Relaxed surfaces of La3Al4Si6 (P-3m1)

Miller indices refer to the conventional cell with roughly a = 4.2 Å, c = 18.6 Å. A slab's termination, or an adsorbate's site, needn't be the most stable one. Unless it was free, the lattice is the bulk crystal's, which may come from another functional.

A (10-13) slab (12 Al, 9 La and 18 Si atoms), relaxed in RPBE:
39
Lattice="4.2394 0 0 2.1197 21.6039 0 0 0 24.4437" pbc="T T F"
Al 2.12 11.412 8.385
Si 4.239 10.196 8.602
Al 4.239 19.461 8.634
Si 4.239 5.682 8.731
La 2.12 7.924 8.827
Si 2.12 18.235 8.871
Si 2.12 13.773 8.958
La 4.239 15.998 9.122
Si 2.12 0.201 9.26
Si 2.12 4.791 9.498
La 4.239 2.506 9.592
Al 4.239 12.601 9.894
Al 2.12 20.633 10.175
Al 4.239 9.584 11.081
Al 2.12 17.603 11.354
Si 2.12 3.695 11.746
Si 2.12 8.408 11.839
La 4.239 6.053 11.905
Si 4.239 16.418 12.113
La 2.12 14.117 12.222
Si 4.239 11.816 12.331
La 2.12 0.577 12.539
Si 2.12 19.826 12.605
Si 4.239 2.935 12.697
Al 2.12 10.63 13.09
Al 4.239 18.649 13.363
Al 2.12 7.601 14.269
Al 4.239 15.632 14.55
Si 4.239 1.839 14.946
La 2.12 4.123 14.851
Si 4.239 6.428 15.183
La 4.239 12.236 15.322
Si 2.12 14.461 15.486
Si 2.12 9.998 15.573
La 2.12 20.309 15.616
Si 2.12 0.948 15.713
Al 4.239 8.773 15.809
Si 4.239 18.037 15.841
Al 2.12 16.821 16.059

A (10-13) slab with H added as an adsorbate (24 Al, 1 H, 18 La and 36 Si atoms), relaxed in RPBE with the first 50 atoms held:
79
Lattice="8.4788 0 0 2.1197 21.6039 0 0 0 24.4437" pbc="T T F"
Al 2.12 11.412 7.135
Al 6.359 11.412 7.135
Si 4.239 10.196 7.352
Si 8.479 10.196 7.352
Al 4.239 19.461 7.384
Al 8.479 19.461 7.384
Si 4.239 5.682 7.481
Si 8.479 5.682 7.481
La 2.12 7.924 7.577
La 6.359 7.924 7.577
Si 2.12 18.235 7.621
Si 6.359 18.235 7.621
Si 2.12 13.773 7.708
Si 6.359 13.773 7.708
La 4.239 15.998 7.872
La 8.479 15.998 7.872
Si 2.12 0.201 8.01
Si 6.359 0.201 8.01
Si 2.12 4.791 8.248
Si 6.359 4.791 8.248
La 4.239 2.506 8.342
La 8.479 2.506 8.342
Al 4.239 12.601 8.644
Al 8.479 12.601 8.644
Al 2.12 20.633 8.925
Al 6.359 20.633 8.925
Al 4.239 9.584 9.831
Al 8.479 9.584 9.831
Al 2.12 17.603 10.104
Al 6.359 17.603 10.104
Si 2.12 3.695 10.496
Si 6.359 3.695 10.496
Si 2.12 8.408 10.589
Si 6.359 8.408 10.589
La 4.239 6.053 10.655
La 8.479 6.053 10.655
Si 4.239 16.418 10.863
Si 8.479 16.418 10.863
La 2.12 14.117 10.972
La 6.359 14.117 10.972
Si 4.239 11.816 11.081
Si 8.479 11.816 11.081
La 2.12 0.577 11.289
La 6.359 0.577 11.289
Si 4.239 2.935 11.447
Si 8.479 2.935 11.447
Si 2.12 19.826 11.355
Si 6.359 19.826 11.355
Al 2.12 10.63 11.84
Al 6.359 10.63 11.84
Al 4.241 18.652 12.139
Al 8.477 18.652 12.139
Al 2.119 7.606 13.023
Al 6.359 7.607 13.024
Al 4.286 15.691 13.329
Al 8.431 15.691 13.329
La 2.119 4.136 13.593
La 6.359 4.136 13.592
Si 4.239 1.843 13.686
Si 8.479 1.839 13.681
Si 4.239 6.444 13.932
Si 8.479 6.443 13.932
La 4.241 12.264 14.084
La 8.477 12.264 14.084
Si 2.119 14.515 14.203
Si 6.359 14.477 14.151
Si 2.12 10.017 14.33
Si 6.359 10.014 14.329
La 2.119 20.289 14.38
La 6.359 20.313 14.367
Si 2.117 0.944 14.459
Si 6.362 0.943 14.458
Al 4.239 8.79 14.551
Al 8.479 8.79 14.551
Si 4.294 18.025 14.603
Si 8.423 18.025 14.603
Al 2.119 16.885 14.795
Al 6.359 16.703 15.386
H 6.359 16.595 16.994

A (10-13) slab with H added as an adsorbate (24 Al, 1 H, 18 La and 36 Si atoms), relaxed in RPBE with the first 50 atoms held:
79
Lattice="8.4788 0 0 2.1197 21.6039 0 0 0 24.4437" pbc="T T F"
Al 2.12 11.412 7.135
Al 6.359 11.412 7.135
Si 4.239 10.196 7.352
Si 8.479 10.196 7.352
Al 4.239 19.461 7.384
Al 8.479 19.461 7.384
Si 4.239 5.682 7.481
Si 8.479 5.682 7.481
La 2.12 7.924 7.577
La 6.359 7.924 7.577
Si 2.12 18.235 7.621
Si 6.359 18.235 7.621
Si 2.12 13.773 7.708
Si 6.359 13.773 7.708
La 4.239 15.998 7.872
La 8.479 15.998 7.872
Si 2.12 0.201 8.01
Si 6.359 0.201 8.01
Si 2.12 4.791 8.248
Si 6.359 4.791 8.248
La 4.239 2.506 8.342
La 8.479 2.506 8.342
Al 4.239 12.601 8.644
Al 8.479 12.601 8.644
Al 2.12 20.633 8.925
Al 6.359 20.633 8.925
Al 4.239 9.584 9.831
Al 8.479 9.584 9.831
Al 2.12 17.603 10.104
Al 6.359 17.603 10.104
Si 2.12 3.695 10.496
Si 6.359 3.695 10.496
Si 2.12 8.408 10.589
Si 6.359 8.408 10.589
La 4.239 6.053 10.655
La 8.479 6.053 10.655
Si 4.239 16.418 10.863
Si 8.479 16.418 10.863
La 2.12 14.117 10.972
La 6.359 14.117 10.972
Si 4.239 11.816 11.081
Si 8.479 11.816 11.081
La 2.12 0.577 11.289
La 6.359 0.577 11.289
Si 4.239 2.935 11.447
Si 8.479 2.935 11.447
Si 2.12 19.826 11.355
Si 6.359 19.826 11.355
Al 2.12 10.63 11.84
Al 6.359 10.63 11.84
Al 4.235 18.646 12.11
Al 8.483 18.646 12.11
Al 2.12 7.596 13.015
Al 6.359 7.596 13.015
Al 4.238 15.612 13.305
Al 8.48 15.612 13.305
Si 8.479 1.67 13.568
La 2.103 4.107 13.608
La 6.375 4.107 13.609
Si 4.239 1.833 13.681
Si 4.239 6.408 13.906
Si 8.479 6.43 13.911
La 4.24 12.228 14.075
La 8.478 12.226 14.077
Si 2.119 14.441 14.249
Si 2.123 9.981 14.327
Si 6.356 9.982 14.327
Si 6.36 14.446 14.251
H 8.479 3.072 14.398
La 2.119 20.292 14.384
La 6.359 20.284 14.357
Si 2.146 0.927 14.479
Si 6.332 0.927 14.479
Al 4.24 8.749 14.559
Al 8.479 8.766 14.562
Si 4.236 18.021 14.591
Si 8.481 18.021 14.591
Al 2.119 16.8 14.827
Al 6.359 16.81 14.811

A (10-13) slab (24 Al, 18 La and 36 Si atoms), relaxed in RPBE with the first 50 atoms held:
78
Lattice="8.4788 0 0 2.1197 21.6039 0 0 0 24.4437" pbc="T T F"
Al 2.12 11.412 7.135
Al 6.359 11.412 7.135
Si 4.239 10.196 7.352
Si 8.479 10.196 7.352
Al 4.239 19.461 7.384
Al 8.479 19.461 7.384
Si 4.239 5.682 7.481
Si 8.479 5.682 7.481
La 2.12 7.924 7.577
La 6.359 7.924 7.577
Si 2.12 18.235 7.621
Si 6.359 18.235 7.621
Si 2.12 13.773 7.708
Si 6.359 13.773 7.708
La 4.239 15.998 7.872
La 8.479 15.998 7.872
Si 2.12 0.201 8.01
Si 6.359 0.201 8.01
Si 2.12 4.791 8.248
Si 6.359 4.791 8.248
La 4.239 2.506 8.342
La 8.479 2.506 8.342
Al 4.239 12.601 8.644
Al 8.479 12.601 8.644
Al 2.12 20.633 8.925
Al 6.359 20.633 8.925
Al 4.239 9.584 9.831
Al 8.479 9.584 9.831
Al 2.12 17.603 10.104
Al 6.359 17.603 10.104
Si 2.12 3.695 10.496
Si 6.359 3.695 10.496
Si 2.12 8.408 10.589
Si 6.359 8.408 10.589
La 4.239 6.053 10.655
La 8.479 6.053 10.655
Si 4.239 16.418 10.863
Si 8.479 16.418 10.863
La 2.12 14.117 10.972
La 6.359 14.117 10.972
Si 4.239 11.816 11.081
Si 8.479 11.816 11.081
La 2.12 0.577 11.289
La 6.359 0.577 11.289
Si 4.239 2.935 11.447
Si 8.479 2.935 11.447
Si 2.12 19.826 11.355
Si 6.359 19.826 11.355
Al 2.12 10.63 11.84
Al 6.359 10.63 11.84
Al 4.239 18.653 12.112
Al 8.479 18.653 12.112
Al 2.12 7.597 13.02
Al 6.359 7.597 13.02
Al 4.24 15.624 13.306
Al 8.478 15.624 13.306
La 2.119 4.128 13.592
La 6.359 4.128 13.592
Si 4.239 1.832 13.676
Si 8.479 1.832 13.677
Si 4.239 6.431 13.93
Si 8.479 6.431 13.93
La 4.239 12.238 14.076
La 8.478 12.238 14.076
Si 2.12 14.457 14.249
Si 2.12 9.998 14.326
Si 6.359 9.998 14.327
Si 6.359 14.456 14.25
La 2.119 20.305 14.368
La 6.359 20.305 14.368
Si 2.12 0.949 14.465
Si 6.358 0.949 14.465
Al 4.239 8.775 14.553
Al 8.479 8.775 14.554
Si 4.239 18.035 14.592
Si 8.478 18.035 14.592
Al 2.119 16.822 14.807
Al 6.359 16.821 14.808

A (10-13) slab (16 Al, 12 La and 24 Si atoms), relaxed in r2SCAN:
52
Lattice="4.193 0 0 2.0965 21.5402 0 0 0 27.484" pbc="T T F"
Al 2.097 11.456 8.313
Si 4.193 10.252 8.561
Al 4.193 19.493 8.634
Si 4.193 5.714 8.727
La 2.097 7.973 8.776
Si 2.097 18.277 8.845
Si 2.097 13.789 8.929
La 4.193 16.034 9.058
Si 2.097 0.254 9.335
Si 2.097 4.861 9.51
La 4.193 2.572 9.62
Al 4.193 12.618 9.832
Al 2.097 20.612 10.174
Al 4.193 9.682 11.023
Al 2.097 17.666 11.304
Si 2.097 3.811 11.736
Si 2.097 8.501 11.763
La 4.193 6.145 11.853
Si 4.193 16.465 12.031
La 2.097 14.146 12.16
Si 4.193 11.874 12.26
La 2.097 0.693 12.609
Si 2.097 19.855 12.572
Si 4.193 3.071 12.665
Al 2.097 10.716 13.013
Al 4.193 18.682 13.295
Al 2.097 7.87 14.189
Al 4.193 15.836 14.471
Si 4.193 1.941 14.819
La 2.097 4.319 14.875
Si 4.193 6.697 14.912
Si 2.097 14.679 15.224
La 4.193 12.406 15.324
Si 2.097 10.087 15.453
La 2.097 20.407 15.631
Si 2.097 1.201 15.748
Si 4.193 18.051 15.721
Al 4.193 8.886 16.18
Al 2.097 16.87 16.461
Al 4.193 5.941 17.31
Al 2.097 13.934 17.652
La 4.193 2.44 17.864
Si 2.097 0.151 17.974
Si 2.097 4.758 18.149
La 2.097 10.519 18.426
Si 4.193 8.275 18.639
Si 4.193 12.763 18.555
La 4.193 18.579 18.708
Si 2.097 20.839 18.757
Al 2.097 7.059 18.85
Si 2.097 16.301 18.923
Al 4.193 15.096 19.171

A (10-12) slab (16 Al, 12 La and 24 Si atoms), relaxed in r2SCAN:
52
Lattice="4.193 0 0 0 19.9512 0 0 0 28.3935" pbc="T T F"
Si 2.097 8.958 8.209
Al 2.097 2.046 8.272
La 0 6.749 8.487
Si 0 0.875 8.639
Si 2.097 4.417 8.618
Al 0 14.067 9.042
La 2.097 18.668 9.192
Si 0 16.449 9.394
Si 2.097 12.923 9.474
Al 0 3.379 9.627
La 0 10.578 9.847
Si 2.097 8.268 10.394
Al 2.097 15.392 10.432
Al 0 0.651 11.168
Si 0 7.676 11.412
La 2.097 5.311 11.792
Al 2.097 12.685 11.985
Si 0 2.985 12.117
Si 2.097 19.528 12.07
La 0 17.263 12.519
Si 0 11.612 12.864
Si 2.097 15.038 12.942
Al 2.097 1.95 13.029
La 2.097 9.292 13.33
Si 0 6.937 13.679
Al 0 13.977 13.815
Al 2.097 19.317 14.578
Si 2.097 6.405 14.714
La 0 4.05 15.063
Al 0 11.392 15.365
Si 2.097 1.73 15.529
Si 0 18.255 15.452
La 2.097 16.03 15.875
Si 2.097 10.357 16.276
Si 0 13.766 16.324
Al 0 0.657 16.409
La 0 8.031 16.602
Si 2.097 5.666 16.981
Al 2.097 12.691 17.225
Si 0 5.074 17.999
Al 0 17.902 17.961
La 2.097 2.764 18.547
Al 2.097 9.963 18.767
Si 0 0.419 18.919
Si 2.097 16.845 19
La 0 14.625 19.202
Al 2.097 19.227 19.352
Si 0 8.925 19.775
Si 2.097 12.467 19.754
La 2.097 6.593 19.906
Al 0 11.297 20.122
Si 0 4.384 20.184

A (0001) slab (4 Al, 3 La and 6 Si atoms), relaxed in r2SCAN with the first 7 atoms held:
13
Lattice="4.193 0 0 -2.0965 3.6312 0 0 0 32.3525" pbc="T T F"
Si 2.097 1.21 12.376
Al 0 2.421 13.046
Al 2.097 1.21 14.916
Si 0 2.421 15.59
La 0 0 17.621
Si 2.097 1.21 19.668
Si 0 2.421 19.78
Al 2.097 1.21 7.996
Si 0 2.421 8.33
La 0 0 10.435
La 0 0 21.815
Si 2.097 1.21 24.012
Al 0 2.421 24.345

A (10-15) slab (16 Al, 12 La and 24 Si atoms), relaxed in r2SCAN:
52
Lattice="4.193 0 0 2.0965 25.9799 0 0 0 24.8811" pbc="T T F"
Si 2.097 2.654 7.863
Si 4.193 18.59 8.074
Al 4.193 1.341 8.225
Si 4.193 8.444 8.231
La 4.193 4.883 8.334
Al 2.097 17.199 8.416
La 2.097 20.753 8.468
Al 2.097 24.57 8.633
Si 2.097 7.315 8.677
La 2.097 10.684 8.801
Al 2.097 14.486 8.79
Si 4.193 23.165 8.874
Si 4.193 13.047 9.098
Si 4.193 0.295 10.554
Si 2.097 5.853 10.721
Si 2.097 16.154 10.775
Al 4.193 24.892 10.81
La 2.097 2.536 10.98
Al 4.193 14.761 11.044
La 4.193 18.342 11.092
Al 4.193 21.968 11.135
La 4.193 8.136 11.309
Si 4.193 4.872 11.429
Al 4.193 11.838 11.379
Si 2.097 20.637 11.58
Si 2.097 10.493 11.819
Si 4.193 23.703 13.062
Si 4.193 13.559 13.301
Si 4.193 3.344 13.452
Al 2.097 22.358 13.502
La 4.193 0.079 13.572
Al 2.097 12.227 13.746
La 2.097 15.854 13.789
Al 2.097 19.434 13.837
La 2.097 5.68 13.901
Al 2.097 9.303 14.071
Si 4.193 18.041 14.106
Si 2.097 2.362 14.16
Si 4.193 7.921 14.327
Si 2.097 21.149 15.783
Si 2.097 11.031 16.008
Al 4.193 19.71 16.092
La 4.193 23.511 16.08
Si 2.097 0.901 16.204
Al 4.193 9.625 16.248
La 4.193 13.443 16.414
La 4.193 3.333 16.547
Al 4.193 16.997 16.465
Si 2.097 25.752 16.65
Al 4.193 6.875 16.656
Si 2.097 15.606 16.807
Si 2.097 5.562 17.018
